Relaxed point defects in Cu2HgSiS4 (Pmn21)

Each is one defect in a periodic cell, named by the atoms that it adds and removes. Nearby atoms may have rearranged, and its site needn't be the most stable one. Unless it was free, the lattice is the bulk crystal's, which may come from another functional.

One interstitial H atom (Cu16HHg8S32Si8, charge +1), loosely relaxed in r2SCAN:
65
Lattice="7.6095 6.4474 -6.2665 7.6095 -6.4474 -6.2665 -7.6095 6.4474 -6.2665" pbc="T T T"
Cu 5.691 5.334 -15.677
S 3.803 4.141 -15.141
S 5.477 7.485 -14.839
S 7.596 4.6 -14.642
Cu 1.974 1.806 -12.724
Cu 5.74 1.139 -12.581
Cu 9.49 1.129 -12.552
Cu 13.307 1.102 -12.562
Hg 3.799 4.193 -12.599
Cu 1.832 7.533 -12.569
Cu 5.679 7.595 -12.559
Si 7.585 4.409 -12.506
H 1.643 -0.077 -12.185
S 7.605 2.326 -11.994
S -0.059 2.353 -11.984
S -0.058 8.709 -11.985
S 1.67 5.413 -11.693
S 5.88 5.427 -11.702
S 3.825 1.792 -11.516
S 11.407 1.852 -11.535
S 3.734 8.26 -11.516
Hg 7.586 2.247 -9.462
Cu 1.914 -1.118 -9.382
Cu 5.684 -1.114 -9.41
Cu 9.522 -1.116 -9.408
Si 3.777 2.05 -9.38
Si 11.388 2.043 -9.403
Hg -0.027 2.282 -9.43
Cu -1.94 5.34 -9.428
Cu 1.891 5.335 -9.417
Cu 5.672 5.33 -9.429
Si 3.778 8.493 -9.377
Hg -0.03 8.703 -9.419
S 3.808 -2.322 -8.859
S -3.845 4.136 -8.884
S 3.781 4.132 -8.877
S 2.074 1.023 -8.583
S 5.474 1.034 -8.572
S 9.694 1.036 -8.575
S -2.148 7.479 -8.575
S 2.084 7.48 -8.56
S 5.475 7.472 -8.566
S 7.6 -1.83 -8.386
S -0.023 4.621 -8.388
S 7.571 4.596 -8.378
Hg -3.403 3.991 -6.435
Hg 3.75 -2.249 -6.314
Si 7.564 -2.01 -6.253
Cu 1.859 1.106 -6.297
Cu 5.657 1.106 -6.3
Hg 3.779 4.189 -6.339
Si 7.499 4.311 -6.27
Si 0.035 4.418 -6.255
S -0.014 2.33 -5.748
S 1.663 -1.014 -5.405
S 5.867 -1.02 -5.434
S -5.886 5.133 -5.384
S 1.712 5.432 -5.422
S 5.897 5.418 -5.422
S -1.646 5.46 -5.409
S 3.765 1.857 -5.272
Hg -0.1 2.306 -3.221
Cu 1.871 -1.093 -3.112
Si 3.783 2.066 -3.143
S 2.063 1.089 -2.32

One interstitial H atom (Cu16HHg8S32Si8, charge -1), loosely relaxed in r2SCAN:
65
Lattice="7.6095 6.4474 -6.2665 7.6095 -6.4474 -6.2665 -7.6095 6.4474 -6.2665" pbc="T T T"
Cu 5.693 5.322 -15.67
S 3.802 4.123 -15.13
S 5.414 7.444 -14.794
S 7.591 4.582 -14.629
Cu 5.845 1.063 -12.608
Cu 1.934 1.167 -12.553
Hg 3.737 4.102 -12.563
Cu 1.873 7.568 -12.574
Cu 9.53 1.115 -12.536
Cu 13.339 1.121 -12.546
Si 0.01 4.406 -12.494
Si 7.61 4.379 -12.494
Cu 5.714 7.565 -12.526
Si 0.024 10.861 -12.525
S 0.004 2.323 -11.991
S 7.655 2.309 -11.966
S -0.028 8.769 -12.023
S 1.703 5.439 -11.672
S 5.909 5.402 -11.706
S 3.934 1.762 -11.637
S 11.43 1.856 -11.512
S 3.787 8.295 -11.515
H 2.171 2.947 -10.181
Si 3.352 2.3 -9.593
Hg 0.011 8.729 -9.497
Cu 1.904 -1.175 -9.405
Cu 9.514 -1.107 -9.406
Cu 5.683 -0.995 -9.402
Si 11.363 2.046 -9.375
Hg -0.047 2.109 -9.381
Hg 7.306 2.208 -9.411
Cu -1.857 5.309 -9.436
Cu 1.978 5.391 -9.358
Cu 5.805 5.378 -9.428
Si -3.795 8.49 -9.385
Si 3.813 8.507 -9.379
S 3.827 -2.308 -8.873
S -3.759 4.126 -8.853
S 3.909 4.277 -8.794
S 5.236 1.111 -8.622
S 9.637 1.074 -8.598
S -2.082 7.464 -8.601
S 5.52 7.511 -8.561
S 2.047 0.93 -8.486
S 2.102 7.531 -8.548
S 7.587 -1.805 -8.367
S 0.048 4.552 -8.403
S 7.679 4.59 -8.388
Cu 5.681 1.135 -6.392
Hg 3.818 -2.252 -6.331
Hg 3.859 4.146 -6.312
Hg -3.784 4.198 -6.305
Si 0.034 4.391 -6.267
Cu 1.868 1.083 -6.229
S -0.004 2.315 -5.709
S 1.704 -1.065 -5.403
S 5.919 -1.005 -5.445
S -5.893 5.423 -5.422
S -1.657 5.395 -5.431
S 1.723 5.405 -5.428
S 5.952 5.43 -5.411
S 3.795 1.831 -5.248
Hg 0.024 2.33 -3.169
Cu 1.977 -1.12 -3.13
S 2.109 1.035 -2.31

One interstitial H atom (Cu16HHg8S32Si8, atomic moments summing to 0.7 μB), loosely relaxed in r2SCAN:
65
Lattice="7.6095 6.4474 -6.2665 7.6095 -6.4474 -6.2665 -7.6095 6.4474 -6.2665" pbc="T T T"
Cu 5.726 5.341 -15.669
Si 3.802 8.503 -15.617
S 3.812 4.146 -15.248
S 5.498 7.478 -14.807
S 7.63 4.63 -14.607
Cu 1.839 1.146 -12.566
Hg 4.253 3.944 -12.643
Cu 9.498 1.137 -12.519
Cu 13.326 1.14 -12.527
Cu 5.715 1.245 -12.545
Si 7.694 4.463 -12.464
Cu 5.719 7.594 -12.544
Cu 1.875 7.667 -12.543
Si -0.009 10.87 -12.499
H 2.592 4.844 -12.131
S -0.01 2.35 -11.961
S 7.635 2.366 -11.969
S -0.03 8.797 -11.96
S 6.085 5.528 -11.61
S 1.495 5.571 -11.58
S 11.412 1.847 -11.481
S 3.805 8.301 -11.505
S 3.762 1.614 -11.435
Cu 1.919 -1.114 -9.403
Cu 5.712 -1.097 -9.412
Cu 9.519 -1.109 -9.393
Si 3.798 2.005 -9.36
Hg -0.002 2.266 -9.406
Hg 7.597 2.277 -9.426
Cu -1.929 5.349 -9.375
Cu 5.701 5.329 -9.378
Si 3.806 8.506 -9.368
Hg 0 8.751 -9.414
Cu 1.929 5.341 -9.332
S 3.819 -2.309 -8.866
S 3.809 4.115 -8.898
S -3.802 4.132 -8.816
S -2.12 7.51 -8.56
S 2.091 1.026 -8.522
S 5.512 1.033 -8.521
S 9.712 1.037 -8.536
S 2.109 7.507 -8.533
S 5.492 7.484 -8.536
S 7.608 -1.84 -8.354
S -0.009 4.614 -8.36
S 7.623 4.611 -8.365
Hg 3.808 -2.271 -6.326
Cu 1.874 1.132 -6.26
Cu 5.719 1.128 -6.264
Hg -3.791 4.225 -6.265
Hg 3.807 4.198 -6.33
Si 7.515 -2.033 -6.232
Si 0.005 4.426 -6.225
S -0.001 2.348 -5.706
S 1.79 -1.011 -5.396
S 5.86 -1.012 -5.394
S -5.93 5.434 -5.416
S 1.706 5.434 -5.417
S 5.908 5.44 -5.426
S -1.674 5.469 -5.42
S 3.799 1.847 -5.282
Si 3.799 2.079 -3.155
Hg -0.014 2.252 -3.167
Cu 1.936 -1.104 -3.112
S 2.113 1.059 -2.301

One interstitial H atom (Cu16HHg8S32Si8, charge +1), loosely relaxed in HSE06:
65
Lattice="7.6095 6.4474 -6.2665 7.6095 -6.4474 -6.2665 -7.6095 6.4474 -6.2665" pbc="T T T"
Cu 5.686 5.335 -15.685
S 3.797 4.133 -15.111
S 5.478 7.507 -14.859
S 7.59 4.579 -14.631
Cu 1.97 1.811 -12.736
Cu 5.741 1.143 -12.593
Cu 9.489 1.138 -12.566
Cu 13.303 1.107 -12.578
Hg 3.813 4.204 -12.582
Cu 1.835 7.541 -12.57
Cu 5.675 7.589 -12.563
Si 7.594 4.399 -12.506
H 1.615 -0.111 -12.191
S 7.603 2.341 -11.968
S -0.062 2.359 -11.957
S -0.047 8.738 -11.947
S 1.676 5.389 -11.727
S 5.887 5.407 -11.723
S 3.83 1.835 -11.511
S 11.405 1.873 -11.522
S 3.737 8.282 -11.49
Cu 1.913 -1.111 -9.369
Cu 5.681 -1.116 -9.416
Cu 9.518 -1.116 -9.42
Si 3.779 2.059 -9.381
Si 11.385 2.051 -9.402
Hg -0.026 2.29 -9.411
Hg 7.589 2.252 -9.447
Cu -1.932 5.332 -9.44
Cu 1.887 5.33 -9.433
Cu 5.662 5.315 -9.436
Si 3.781 8.507 -9.362
Hg -0.033 8.703 -9.399
S -3.831 4.117 -8.855
S 3.802 -2.329 -8.834
S 3.769 4.115 -8.847
S 2.072 1.055 -8.597
S 5.48 1.054 -8.594
S 9.689 1.053 -8.593
S -2.142 7.489 -8.602
S 2.079 7.495 -8.592
S 5.483 7.481 -8.599
S 7.598 -1.848 -8.373
S -0.018 4.6 -8.368
S 7.57 4.572 -8.374
Hg -3.403 3.982 -6.42
Hg 3.754 -2.258 -6.302
Si 7.56 -2.027 -6.251
Cu 1.854 1.115 -6.295
Cu 5.665 1.124 -6.304
Hg 3.78 4.178 -6.324
Si 7.487 4.31 -6.277
Si 0.04 4.407 -6.247
S -0.028 2.344 -5.721
S 5.864 -1.028 -5.463
S 1.724 5.419 -5.453
S 1.674 -1.033 -5.424
S -5.888 5.086 -5.387
S -1.646 5.44 -5.435
S 5.884 5.403 -5.449
S 3.767 1.878 -5.253
Hg -0.095 2.312 -3.207
Cu 1.881 -1.103 -3.115
Si 3.787 2.079 -3.135
S 2.062 1.103 -2.345

One interstitial H atom (Cu16HHg8S32Si8, atomic moments summing to 0.6 μB), relaxed in HSE06:
65
Lattice="7.6095 6.4474 -6.2665 7.6095 -6.4474 -6.2665 -7.6095 6.4474 -6.2665" pbc="T T T"
Cu 5.733 5.341 -15.685
Si 3.806 8.514 -15.618
S 3.825 4.132 -15.209
S 5.503 7.496 -14.832
S 7.636 4.608 -14.597
Cu 1.851 1.156 -12.577
Cu 5.732 1.221 -12.562
Hg 4.252 3.96 -12.618
Cu 5.722 7.597 -12.553
Cu 1.876 7.678 -12.555
Cu 9.494 1.14 -12.524
Cu 13.339 1.151 -12.533
Si 7.7 4.447 -12.466
Si -0.004 10.862 -12.496
H 2.529 4.871 -12.13
S 0.002 2.369 -11.928
S 7.629 2.376 -11.94
S -0.022 8.813 -11.927
S 6.096 5.509 -11.627
S 1.426 5.579 -11.58
S 11.416 1.859 -11.472
S 3.807 8.315 -11.493
S 3.781 1.64 -11.435
Cu 1.925 -1.111 -9.411
Cu 5.713 -1.1 -9.42
Cu 9.529 -1.112 -9.392
Si 3.804 2.016 -9.365
Hg -0.001 2.269 -9.385
Hg 7.6 2.28 -9.413
Cu -1.93 5.343 -9.377
Cu 5.704 5.327 -9.374
Si 3.808 8.513 -9.368
Hg -0.001 8.754 -9.396
Cu 1.925 5.334 -9.324
S 3.808 4.102 -8.87
S 3.821 -2.323 -8.84
S -3.801 4.118 -8.787
S 9.712 1.057 -8.56
S -2.114 7.525 -8.589
S 2.108 7.522 -8.555
S 5.498 7.506 -8.557
S 2.092 1.05 -8.547
S 5.52 1.051 -8.547
S 7.628 4.586 -8.351
S 7.608 -1.862 -8.338
S -0.013 4.585 -8.342
Hg 3.798 -2.296 -6.319
Cu 1.866 1.135 -6.267
Cu 5.726 1.14 -6.271
Hg 3.809 4.182 -6.317
Si 7.477 -2.044 -6.231
Hg -3.791 4.214 -6.249
Si 0.009 4.411 -6.217
S -0.004 2.357 -5.673
S 5.904 5.424 -5.457
S 1.798 -1.031 -5.421
S 5.825 -1.027 -5.417
S -5.919 5.422 -5.438
S -1.679 5.445 -5.444
S 1.713 5.415 -5.436
S 3.797 1.861 -5.274
Si 3.803 2.088 -3.158
Hg -0.009 2.258 -3.151
Cu 1.939 -1.107 -3.119
S 2.112 1.077 -2.327

One interstitial H atom (Cu16HHg8S32Si8, charge -1), loosely relaxed in HSE06:
65
Lattice="7.6095 6.4474 -6.2665 7.6095 -6.4474 -6.2665 -7.6095 6.4474 -6.2665" pbc="T T T"
Cu 5.686 5.311 -15.679
S 3.791 4.11 -15.1
S 5.414 7.458 -14.818
S 7.594 4.565 -14.623
Cu 5.852 1.072 -12.613
Cu 13.349 1.132 -12.554
Cu 1.938 1.172 -12.556
Hg 3.739 4.089 -12.551
Cu 1.877 7.57 -12.587
Cu 9.528 1.11 -12.537
Si 0.012 4.392 -12.49
Si 7.61 4.37 -12.497
Cu 5.714 7.554 -12.527
Si 0.023 10.848 -12.518
S -0.025 8.779 -11.995
S 0.012 2.335 -11.949
S 7.657 2.325 -11.936
S 1.709 5.418 -11.702
S 5.903 5.37 -11.725
S 3.939 1.779 -11.617
S 11.432 1.878 -11.501
S 3.789 8.316 -11.502
H 2.144 2.988 -10.205
Si 3.355 2.314 -9.593
Hg 0.004 8.732 -9.48
Cu 1.912 -1.176 -9.415
Cu 9.513 -1.097 -9.412
Cu 5.685 -0.984 -9.403
Hg -0.046 2.113 -9.357
Si 11.362 2.058 -9.376
Hg 7.306 2.219 -9.394
Cu -1.851 5.302 -9.436
Cu 1.981 5.388 -9.364
Cu 5.804 5.368 -9.431
Si -3.801 8.501 -9.38
Si 3.812 8.517 -9.377
S 3.835 -2.321 -8.844
S -3.76 4.115 -8.825
S 3.906 4.254 -8.766
S 5.231 1.139 -8.649
S 9.63 1.103 -8.625
S -2.085 7.482 -8.622
S 2.098 7.55 -8.568
S 5.519 7.524 -8.586
S 2.044 0.954 -8.514
S 7.591 -1.827 -8.352
S 0.052 4.521 -8.385
S 7.678 4.562 -8.369
Cu 5.686 1.135 -6.409
Hg 3.817 -2.256 -6.315
Hg 3.859 4.142 -6.3
Hg -3.78 4.193 -6.29
Si 0.029 4.373 -6.262
Cu 1.879 1.095 -6.237
S -0.004 2.319 -5.682
S 5.921 -1.023 -5.464
S -1.66 5.38 -5.452
S 1.722 5.377 -5.452
S 1.704 -1.075 -5.432
S -5.89 5.405 -5.448
S 5.949 5.416 -5.436
S 3.806 1.855 -5.233
Hg 0.017 2.331 -3.153
Cu 1.971 -1.129 -3.139
S 2.103 1.049 -2.331

Au in place of one Hg atom (AuCu40Hg19S80Si20, charge -1), relaxed in r2SCAN:
160
Lattice="15.219 0 0 7.6095 -6.4474 -12.533 7.6095 12.8949 -6.2665" pbc="T T T"
S 16.908 5.434 -17.952
S 24.52 5.421 -17.953
S 28.747 5.429 -17.955
S 21.13 5.413 -17.943
Hg 22.83 2.229 -15.714
Hg 15.223 2.259 -15.71
Cu 20.896 5.311 -15.653
Cu 24.744 5.315 -15.669
Cu 13.326 5.375 -15.674
Cu 17.123 5.4 -15.669
Si 19.023 2.051 -15.644
Si 26.641 2.052 -15.643
S 18.997 4.137 -15.131
S 26.649 4.141 -15.134
S 17.256 7.54 -14.866
S 13.114 1.021 -14.829
S 17.331 1.017 -14.831
S 20.714 1.02 -14.827
S 24.949 1.019 -14.827
S 13.131 7.501 -14.831
S 20.71 7.456 -14.819
S 24.929 7.469 -14.828
S 15.214 -1.858 -14.642
S 22.826 -1.84 -14.634
S 15.225 4.594 -14.647
S 22.826 4.575 -14.643
Hg 19.066 -2.265 -12.551
Cu 13.34 1.131 -12.55
Cu 17.136 1.128 -12.551
Hg 11.42 4.211 -12.594
Hg 19.005 4.212 -12.594
Cu 13.353 7.575 -12.566
Cu 17.139 7.573 -12.604
Cu 20.96 7.564 -12.555
Cu 24.73 7.574 -12.554
Cu 9.503 -5.301 -12.512
Cu 13.327 -5.314 -12.522
Cu 17.1 -5.315 -12.534
Cu 20.942 -5.3 -12.525
Hg 11.376 -2.269 -12.55
Si 22.833 -2.073 -12.491
Si 15.219 -2.044 -12.504
Cu 9.526 1.125 -12.546
Cu 20.951 1.13 -12.549
Si 15.226 4.4 -12.515
Si 22.83 4.388 -12.509
S 15.219 -4.126 -11.979
S 22.832 -4.131 -11.952
S 15.235 2.312 -12
S 22.844 2.306 -11.985
S 15.241 8.758 -12.003
S 22.84 8.765 -11.986
S 9.299 -1.009 -11.68
S 13.519 -1.02 -11.703
S 16.923 -1.023 -11.701
S 21.144 -1.006 -11.692
S 13.533 5.425 -11.698
S 16.912 5.438 -11.697
S 21.134 5.411 -11.698
S 24.524 5.423 -11.699
S 11.424 -4.604 -11.493
S 19.014 -4.606 -11.499
S 11.43 1.867 -11.507
S 19.04 1.864 -11.507
S 11.43 8.297 -11.512
S 19.038 8.293 -11.514
Au 7.237 -3.911 -9.596
Hg 15.225 2.241 -9.459
Hg 15.226 8.707 -9.486
Si 19.037 -4.414 -9.357
Hg 15.189 -4.223 -9.421
Cu 9.577 -1.158 -9.401
Cu 20.942 -1.19 -9.411
Cu 13.322 -1.106 -9.427
Cu 17.118 -1.118 -9.42
Si 19.032 2.045 -9.373
Si 11.421 2.055 -9.373
Hg 7.605 2.194 -9.436
Cu 9.512 5.302 -9.427
Cu 13.317 5.326 -9.43
Cu 17.124 5.307 -9.429
Cu 20.925 5.303 -9.427
Si 11.414 8.493 -9.379
Si 19.025 8.488 -9.382
Hg 22.828 8.699 -9.444
Si 11.366 -4.432 -9.343
S 11.454 -2.324 -8.856
S 19.005 -2.312 -8.858
S 11.419 4.143 -8.861
S 19.025 4.133 -8.861
S 11.394 10.578 -8.852
S 19.013 10.574 -8.854
S 9.736 1.016 -8.555
S 13.115 1.031 -8.551
S 17.333 1.028 -8.554
S 20.711 0.997 -8.551
S 9.719 7.458 -8.567
S 13.115 7.477 -8.562
S 17.328 7.464 -8.568
S 20.721 7.46 -8.562
S 7.654 -1.845 -8.362
S 15.22 -1.85 -8.372
S 7.609 4.568 -8.381
S 15.217 4.587 -8.376
S 15.201 11.031 -8.361
S 22.82 11.042 -8.372
Hg 11.374 -2.252 -6.327
Hg 19.044 -2.246 -6.324
Si 7.611 -2.045 -6.256
Cu 5.714 1.12 -6.269
Cu 9.509 1.125 -6.273
Cu 13.332 1.13 -6.267
Cu 17.121 1.131 -6.27
Hg 11.413 4.196 -6.318
Hg 19.017 4.19 -6.319
Cu 9.529 7.569 -6.292
Cu 13.346 7.573 -6.289
Cu 17.141 7.569 -6.293
Cu 20.957 7.573 -6.288
Hg 11.392 10.661 -6.305
Hg 19.034 10.659 -6.308
Si 15.216 -2.039 -6.239
Si 7.609 4.392 -6.245
Si 15.219 4.393 -6.24
Si 7.611 10.847 -6.237
Si 15.215 10.838 -6.23
S 7.613 2.307 -5.72
S 15.226 2.312 -5.707
S 15.237 8.75 -5.723
S 7.628 8.758 -5.724
S 5.917 -1.03 -5.407
S 9.298 -1.02 -5.404
S 13.514 -1.031 -5.423
S 16.918 -1.022 -5.424
S 5.914 5.42 -5.431
S 9.304 5.423 -5.429
S 13.525 5.424 -5.426
S 16.915 5.425 -5.427
S 11.418 1.857 -5.234
S 19.029 1.855 -5.229
S 11.432 8.305 -5.245
S 19.04 8.304 -5.244
Hg 7.598 2.235 -3.171
Cu 5.696 5.313 -3.153
Cu 9.51 5.311 -3.152
Cu 13.305 5.312 -3.15
Cu 17.119 5.31 -3.15
Cu 5.68 -1.134 -3.131
Cu 9.495 -1.129 -3.132
Cu 13.293 -1.125 -3.138
Cu 17.113 -1.1 -3.148
Si 3.799 2.052 -3.092
Si 11.409 2.05 -3.097
Hg 15.209 2.264 -3.145
S 3.802 4.136 -2.576
S 11.407 4.134 -2.577
S 2.105 1.031 -2.27
S 5.491 1.016 -2.276
S 9.712 1.02 -2.283
S 13.099 1.02 -2.281

Au in place of one Hg atom (AuCu40Hg19S80Si20, atomic moments summing to 0.9 μB), relaxed in r2SCAN:
160
Lattice="15.219 0 0 7.6095 -6.4474 -12.533 7.6095 12.8949 -6.2665" pbc="T T T"
S 16.914 5.426 -17.959
S 24.525 5.424 -17.952
S 28.749 5.426 -17.951
S 21.135 5.417 -17.943
Hg 22.825 2.235 -15.712
Hg 15.222 2.254 -15.706
Cu 20.901 5.313 -15.656
Cu 24.741 5.318 -15.669
Cu 13.321 5.375 -15.664
Cu 17.126 5.399 -15.668
Si 19.025 2.05 -15.647
Si 26.643 2.051 -15.647
S 19.002 4.138 -15.127
S 26.648 4.146 -15.128
S 17.257 7.54 -14.868
S 13.114 1.02 -14.829
S 17.33 1.018 -14.833
S 20.718 1.021 -14.827
S 24.946 1.025 -14.829
S 13.129 7.507 -14.831
S 20.716 7.461 -14.822
S 24.929 7.471 -14.83
S 15.228 4.592 -14.651
S 15.215 -1.856 -14.649
S 22.829 -1.842 -14.645
S 22.828 4.581 -14.647
Hg 11.396 -2.27 -12.558
Hg 19.049 -2.248 -12.563
Cu 13.338 1.127 -12.55
Cu 17.127 1.122 -12.554
Hg 11.421 4.206 -12.581
Hg 19.013 4.205 -12.585
Cu 13.348 7.581 -12.565
Cu 17.131 7.579 -12.601
Cu 20.95 7.567 -12.552
Cu 24.72 7.574 -12.552
Cu 9.499 -5.307 -12.516
Cu 13.325 -5.315 -12.523
Cu 17.1 -5.314 -12.534
Cu 20.936 -5.308 -12.527
Si 22.829 -2.077 -12.503
Si 15.217 -2.045 -12.511
Cu 9.519 1.113 -12.547
Cu 20.947 1.126 -12.547
Si 15.226 4.397 -12.517
Si 22.832 4.386 -12.511
S 15.216 -4.128 -11.979
S 22.831 -4.144 -11.958
S 15.232 2.309 -11.996
S 22.843 2.302 -11.985
S 15.238 8.754 -11.988
S 22.833 8.763 -11.984
S 9.305 -1.026 -11.69
S 13.521 -1.023 -11.701
S 16.917 -1.024 -11.698
S 21.143 -1.018 -11.695
S 13.531 5.421 -11.7
S 16.916 5.43 -11.702
S 21.138 5.412 -11.699
S 24.526 5.421 -11.7
S 11.419 -4.601 -11.497
S 19.013 -4.596 -11.504
S 11.425 1.859 -11.514
S 19.034 1.858 -11.512
S 11.423 8.293 -11.518
S 19.032 8.294 -11.518
Au 7.242 -3.918 -9.603
Hg 15.227 2.245 -9.453
Hg 15.224 8.698 -9.463
Si 19.034 -4.403 -9.362
Hg 15.191 -4.221 -9.425
Cu 9.563 -1.155 -9.404
Cu 20.952 -1.201 -9.405
Cu 13.314 -1.108 -9.423
Cu 17.115 -1.121 -9.416
Si 11.421 2.048 -9.377
Si 19.032 2.042 -9.375
Hg 7.596 2.208 -9.437
Cu 9.516 5.305 -9.424
Cu 13.315 5.319 -9.428
Cu 17.122 5.308 -9.429
Cu 20.924 5.302 -9.424
Si 11.415 8.493 -9.38
Si 19.026 8.487 -9.384
Hg 22.827 8.694 -9.438
Si 11.369 -4.428 -9.347
S 11.45 -2.321 -8.853
S 19.007 -2.305 -8.854
S 11.418 4.137 -8.861
S 19.024 4.132 -8.86
S 11.396 10.581 -8.851
S 19.01 10.577 -8.852
S 9.728 1.012 -8.562
S 13.116 1.031 -8.553
S 17.33 1.024 -8.557
S 20.712 1.001 -8.553
S 9.719 7.458 -8.569
S 13.112 7.469 -8.563
S 17.331 7.46 -8.567
S 20.722 7.457 -8.565
S 7.658 -1.866 -8.36
S 15.215 -1.851 -8.376
S 7.612 4.573 -8.388
S 15.217 4.59 -8.379
S 15.205 11.036 -8.368
S 22.819 11.041 -8.381
Hg 11.399 -2.249 -6.329
Hg 19.036 -2.244 -6.32
Cu 5.708 1.115 -6.274
Cu 9.506 1.124 -6.28
Cu 13.33 1.131 -6.268
Cu 17.118 1.131 -6.274
Hg 11.419 4.2 -6.314
Hg 19.02 4.188 -6.317
Cu 9.52 7.563 -6.292
Cu 13.35 7.567 -6.289
Cu 17.136 7.564 -6.292
Cu 20.958 7.565 -6.289
Hg 11.404 10.653 -6.301
Hg 19.032 10.653 -6.306
Si 7.614 -2.049 -6.244
Si 15.216 -2.041 -6.24
Si 7.608 4.39 -6.25
Si 15.222 4.393 -6.243
Si 7.613 10.846 -6.242
Si 15.219 10.842 -6.234
S 7.608 2.304 -5.723
S 15.224 2.31 -5.711
S 7.625 8.756 -5.722
S 15.239 8.752 -5.721
S 5.914 -1.032 -5.408
S 9.307 -1.02 -5.409
S 13.518 -1.026 -5.418
S 16.918 -1.022 -5.427
S 5.915 5.415 -5.431
S 9.303 5.418 -5.433
S 13.529 5.42 -5.428
S 16.919 5.423 -5.431
S 11.432 8.296 -5.251
S 11.414 1.856 -5.242
S 19.024 1.853 -5.233
S 19.043 8.3 -5.249
Hg 7.601 2.239 -3.18
Hg 15.216 2.259 -3.157
Cu 5.695 5.314 -3.153
Cu 9.511 5.316 -3.155
Cu 13.307 5.315 -3.151
Cu 17.122 5.319 -3.153
Cu 5.681 -1.125 -3.129
Cu 9.501 -1.12 -3.134
Cu 13.29 -1.12 -3.134
Cu 17.115 -1.104 -3.147
Si 3.801 2.052 -3.096
Si 11.409 2.052 -3.104
S 3.802 4.138 -2.58
S 11.41 4.139 -2.584
S 2.106 1.03 -2.274
S 5.493 1.022 -2.275
S 9.713 1.026 -2.283
S 13.1 1.028 -2.282
